Relaxed structures: I4/mcm CuAl2(211) on P3121 AlPO4(10-10)

3 cells of CuAl2(211) on 2 of AlPO4(10-10), with [1-31] along [1-210]; the film is strained by +1.2% and −4.6% in the plane and +2.4% along its normal. The learned potential PET-MAD placed the film on the substrate, for up to three pairs of terminations. DFT then relaxed up to 6 Å on each side of the interface, with the rest of the substrate held and the rest of the film rigid, and the same atoms of each slab alone.

The interface (90 Al, 30 Cu, 120 O and 30 P atoms), relaxed in r2SCAN+rVV10:
270
Lattice="9.7838 0 0 0 10.8831 0 0 0 50.4" pbc="T T F"
O 4.5 2.461 7.472
O 9.392 2.461 7.472
O 2.451 1.32 8.51
O 7.343 1.32 8.51
P 3.928 1.812 8.637
P 8.82 1.812 8.637
O 4.664 0.504 9.144
O 9.556 0.504 9.144
Al 1.43 0.247 9.312
Al 6.322 0.247 9.312
O 3.707 8.447 9.847
O 8.599 8.447 9.847
O 3.943 2.711 9.941
O 8.835 2.711 9.941
O 1.906 10.123 10.573
O 6.798 10.123 10.573
P 2.846 8.904 10.932
P 7.738 8.904 10.932
Al 3.436 2.731 11.536
Al 8.328 2.731 11.536
O 1.879 7.85 11.518
O 6.77 7.85 11.518
O 1.774 2.127 11.708
O 6.666 2.127 11.708
O 3.637 9.487 12.177
O 8.529 9.487 12.177
O 3.629 4.21 12.361
O 8.521 4.21 12.361
O 4.44 1.387 12.657
O 9.332 1.387 12.657
O 4.465 6.528 12.762
O 9.356 6.528 12.762
Al 1.153 7.257 12.939
Al 6.044 7.257 12.939
P 1.083 1.711 13.008
P 5.975 1.711 13.008
P 3.583 5.421 13.31
P 8.475 5.421 13.31
Al 3.459 10.724 13.315
Al 8.351 10.724 13.315
O 2.152 5.903 13.498
O 7.044 5.903 13.498
O 1.815 0.494 13.565
O 6.707 0.494 13.565
O 1.104 2.861 13.995
O 5.995 2.861 13.995
O 1.078 8.542 14.155
O 5.97 8.542 14.155
O 4.102 4.93 14.666
O 8.993 4.93 14.666
O 4.196 10.214 14.802
O 9.088 10.214 14.802
Al 0.189 3.628 15.283
Al 5.081 3.628 15.283
P 0.192 9.069 15.283
P 5.083 9.069 15.283
O 4.196 7.925 15.765
O 9.088 7.925 15.765
O 4.102 2.325 15.901
O 8.993 2.325 15.901
O 1.083 9.581 16.408
O 5.975 9.581 16.408
O 1.154 4.297 16.558
O 6.046 4.297 16.558
O 2.153 1.303 17.026
O 7.045 1.303 17.026
O 1.988 6.586 17.04
O 6.88 6.586 17.04
P 3.573 1.814 17.236
P 8.465 1.814 17.236
Al 3.575 7.255 17.238
Al 8.466 7.255 17.238
Al 1.129 0 17.565
Al 6.021 0 17.565
P 1.127 5.442 17.567
P 6.019 5.442 17.567
O 4.434 0.669 17.763
O 9.326 0.669 17.763
O 4.599 5.953 17.777
O 9.491 5.953 17.777
O 3.6 2.959 18.245
O 8.492 2.959 18.245
O 3.529 8.558 18.395
O 8.421 8.558 18.395
O 1.656 4.93 18.902
O 6.548 4.93 18.902
O 1.75 10.214 19.038
O 6.642 10.214 19.038
Al 2.635 3.628 19.52
Al 7.526 3.628 19.52
P 2.638 9.069 19.52
P 7.529 9.069 19.52
O 1.75 7.925 20.001
O 6.642 7.925 20.001
O 1.656 2.325 20.137
O 6.548 2.325 20.137
O 3.529 9.581 20.645
O 8.421 9.581 20.645
O 3.6 4.297 20.795
O 8.492 4.297 20.795
O 4.599 1.303 21.262
O 9.491 1.303 21.262
O 4.434 6.586 21.276
O 9.326 6.586 21.276
P 1.127 1.814 21.472
P 6.019 1.814 21.472
Al 1.129 7.255 21.475
Al 6.021 7.255 21.475
Al 3.575 0 21.801
Al 8.466 0 21.801
P 3.573 5.442 21.804
P 8.465 5.442 21.804
O 1.988 0.669 22
O 6.88 0.669 22
O 2.153 5.953 22.014
O 7.045 5.953 22.014
O 1.154 2.959 22.481
O 6.046 2.959 22.481
O 1.083 8.558 22.631
O 5.975 8.558 22.631
O 4.102 4.93 23.139
O 8.993 4.93 23.139
O 4.196 10.214 23.275
O 9.088 10.214 23.275
Al 0.189 3.628 23.756
Al 5.081 3.628 23.756
P 0.192 9.069 23.756
P 5.083 9.069 23.756
O 4.196 7.925 24.238
O 9.088 7.925 24.238
O 4.102 2.325 24.374
O 8.993 2.325 24.374
O 1.169 4.455 24.927
O 1.074 9.602 24.895
O 5.966 9.582 24.888
O 6.019 4.347 25.024
O 6.71 6.738 25.302
O 7.043 1.259 25.54
O 2.131 1.401 25.464
O 1.836 6.811 25.481
P 3.578 1.817 25.711
P 8.453 1.803 25.713
Al 8.324 7.391 25.718
Al 3.476 7.469 25.777
P 6.01 5.552 25.945
P 1.116 5.556 25.968
Al 1.163 0.054 26.061
O 4.43 0.673 26.223
Al 6.024 10.82 26.155
O 9.351 0.708 26.263
O 9.351 5.835 26.292
O 4.463 5.882 26.256
O 8.458 3.017 26.637
O 3.658 2.993 26.696
O 8.259 8.476 26.982
O 3.566 8.584 27.081
O 1.799 5.054 27.226
O 6.733 5.19 27.231
Al 8.356 4.527 27.408
Al 3.479 4.554 27.35
O 2.071 10.545 27.459
O 6.533 10.12 27.614
P 2.635 9.297 28.15
P 7.542 9.108 28.267
O 1.469 8.367 28.406
O 4.228 4.78 28.825
O 6.671 7.958 28.852
O 8.929 4.279 28.975
O 8.512 9.723 29.176
O 9.497 6.644 29.289
O 3.409 9.685 29.398
O 2.48 6.342 29.667
Al 1.132 7.508 29.938
P 8.938 5.427 30.028
P 3.707 5.556 30.073
O 7.482 5.692 30.405
O 4.838 6.498 30.471
Al 6.496 7.214 30.466
O 3.362 4.486 31.078
O 0.081 5.029 31.155
Al 3.172 9.832 31.266
Al 1.047 8.595 32.233
Cu 1.136 0.183 32.491
Cu 4.056 7.759 32.47
Al 6.465 0.51 32.718
Cu 7.302 3.935 32.665
Al 3.418 1.177 32.816
Al 3.144 3.968 32.759
Al 6.643 8.379 32.768
Al 8.769 1.915 32.894
Al 9.697 4.515 32.893
Cu 4.666 9.857 33.341
Al 8.786 10.091 33.299
Al 5.386 5.792 33.352
Cu 1.3 2.426 33.47
Al 5.382 2.911 33.526
Al 2.212 6.596 33.518
Cu 7.784 6.088 33.625
Cu 1.689 4.492 34.653
Cu 8.295 8.111 34.703
Cu 5.024 0.825 34.805
Al 0.832 0.57 35.037
Al 4.134 7.849 34.993
Al 7.333 4.175 35.141
Al 1.021 8.629 35.095
Al 7.499 1.33 35.279
Al 9.566 6.037 35.343
Al 6.315 9.626 35.332
Al 3.012 2.327 35.39
Al 4.1 4.87 35.446
Al 9.725 3.083 35.703
Al 3.21 10.352 35.672
Al 6.463 6.745 35.757
Cu 8.752 10.06 35.92
Cu 5.444 2.804 36.017
Cu 2.188 6.445 35.98
Cu 2.723 8.391 37.142
Cu 9.248 1.106 37.17
Cu 5.989 4.734 37.227
Al 5.013 0.801 37.37
Al 1.738 4.456 37.365
Al 8.301 8.094 37.36
Al 1.902 1.552 37.72
Al 8.425 5.18 37.72
Al 5.164 8.808 37.72
Al 7.25 2.636 37.798
Al 3.989 6.263 37.798
Al 0.728 9.891 37.798
Al 4.125 3.39 38.101
Al 0.864 7.018 38.101
Al 7.386 10.645 38.101
Cu 9.695 3.092 38.331
Cu 6.433 6.72 38.331
Cu 3.172 10.348 38.331
Cu 3.664 1.423 39.534
Cu 0.402 5.051 39.534
Cu 6.925 8.678 39.534
Al 9.244 1.122 39.787
Al 5.983 4.75 39.787
Al 2.722 8.377 39.787
Al 6.083 1.876 40.089
Al 2.822 5.504 40.089
Al 9.344 9.132 40.089
Al 1.661 2.91 40.201
Al 8.183 6.537 40.201
Al 4.922 10.165 40.201
Al 1.838 0.032 40.451
Al 8.36 3.659 40.451
Al 5.099 7.287 40.451
Cu 4.122 3.426 40.687
Cu 0.861 7.053 40.687
Cu 7.383 10.681 40.687
Cu 7.849 1.771 41.981
Cu 4.588 5.399 41.981
Cu 1.327 9.027 41.981
Al 3.583 1.48 42.168
Al 0.322 5.108 42.168
Al 6.844 8.735 42.168
Al 5.876 3.281 42.506
Al 2.615 6.909 42.506
Al 9.137 10.537 42.506
Al 0.413 2.371 42.593
Al 6.936 5.999 42.593
Al 3.675 9.627 42.593
Al 5.961 0.368 42.683
Al 2.7 3.996 42.683
Al 9.223 7.623 42.683
Cu 1.664 0.297 42.995
Cu 8.186 3.925 42.995
Cu 4.925 7.552 42.995

The strained slab of I4/mcm CuAl2(211) alone (60 Al and 30 Cu atoms), relaxed in r2SCAN+rVV10:
90
Lattice="9.7838 0 0 0 10.8831 0 0 0 24" pbc="T T F"
Cu 0.969 0.406 6.714
Cu 7.49 4.033 6.714
Cu 4.229 7.662 6.713
Al 6.508 0.26 7.025
Al 3.245 3.887 7.024
Al 9.768 7.514 7.024
Al 8.739 1.965 7.119
Al 5.477 5.593 7.12
Al 2.216 9.22 7.119
Al 3.295 1.048 7.189
Al 0.034 4.676 7.189
Al 6.556 8.304 7.189
Al 5.609 2.807 7.521
Al 2.349 6.434 7.52
Al 8.872 10.061 7.52
Cu 1.31 2.533 7.713
Cu 7.832 6.16 7.713
Cu 4.572 9.788 7.712
Cu 5.058 0.855 9.003
Cu 1.796 4.483 9.003
Cu 8.319 8.11 9.002
Al 0.836 0.608 9.248
Al 7.358 4.235 9.249
Al 4.097 7.863 9.248
Al 7.545 1.355 9.505
Al 4.283 4.983 9.505
Al 1.022 8.611 9.504
Al 3.071 2.385 9.645
Al 9.594 6.013 9.645
Al 6.332 9.641 9.646
Al 9.733 3.134 9.931
Al 6.472 6.762 9.931
Al 3.211 10.389 9.931
Cu 5.513 2.841 10.171
Cu 2.251 6.469 10.171
Cu 8.774 10.097 10.171
Cu 9.278 1.155 11.399
Cu 6.017 4.783 11.399
Cu 2.756 8.411 11.399
Al 5.046 0.874 11.625
Al 1.785 4.501 11.625
Al 8.307 8.129 11.625
Al 1.927 1.598 11.964
Al 7.275 2.681 12.041
Al 8.449 5.226 11.964
Al 4.014 6.309 12.041
Al 5.188 8.853 11.964
Al 0.752 9.937 12.041
Al 4.149 3.435 12.344
Al 0.888 7.063 12.344
Al 7.41 10.691 12.344
Cu 9.719 3.138 12.575
Cu 6.458 6.766 12.575
Cu 3.196 10.393 12.575
Cu 3.688 1.469 13.777
Cu 0.427 5.096 13.777
Cu 6.949 8.724 13.777
Al 9.269 1.167 14.031
Al 6.007 4.795 14.031
Al 2.746 8.423 14.031
Al 6.108 1.922 14.332
Al 2.846 5.55 14.332
Al 9.369 9.177 14.332
Al 1.685 2.955 14.445
Al 8.208 6.583 14.445
Al 4.946 10.211 14.445
Al 1.862 0.077 14.695
Al 8.385 3.705 14.695
Al 5.123 7.333 14.695
Cu 4.146 3.471 14.93
Cu 0.885 7.099 14.93
Cu 7.408 10.727 14.93
Cu 7.874 1.817 16.224
Cu 4.612 5.444 16.224
Cu 1.351 9.072 16.224
Al 3.608 1.526 16.412
Al 0.346 5.153 16.412
Al 6.869 8.781 16.412
Al 5.9 3.327 16.749
Al 2.639 6.955 16.749
Al 9.162 10.582 16.749
Al 0.438 2.417 16.837
Al 6.961 6.045 16.837
Al 3.699 9.672 16.837
Al 5.986 0.413 16.927
Al 2.725 4.041 16.927
Al 9.247 7.669 16.927
Cu 1.688 0.342 17.239
Cu 8.211 3.97 17.239
Cu 4.949 7.598 17.239
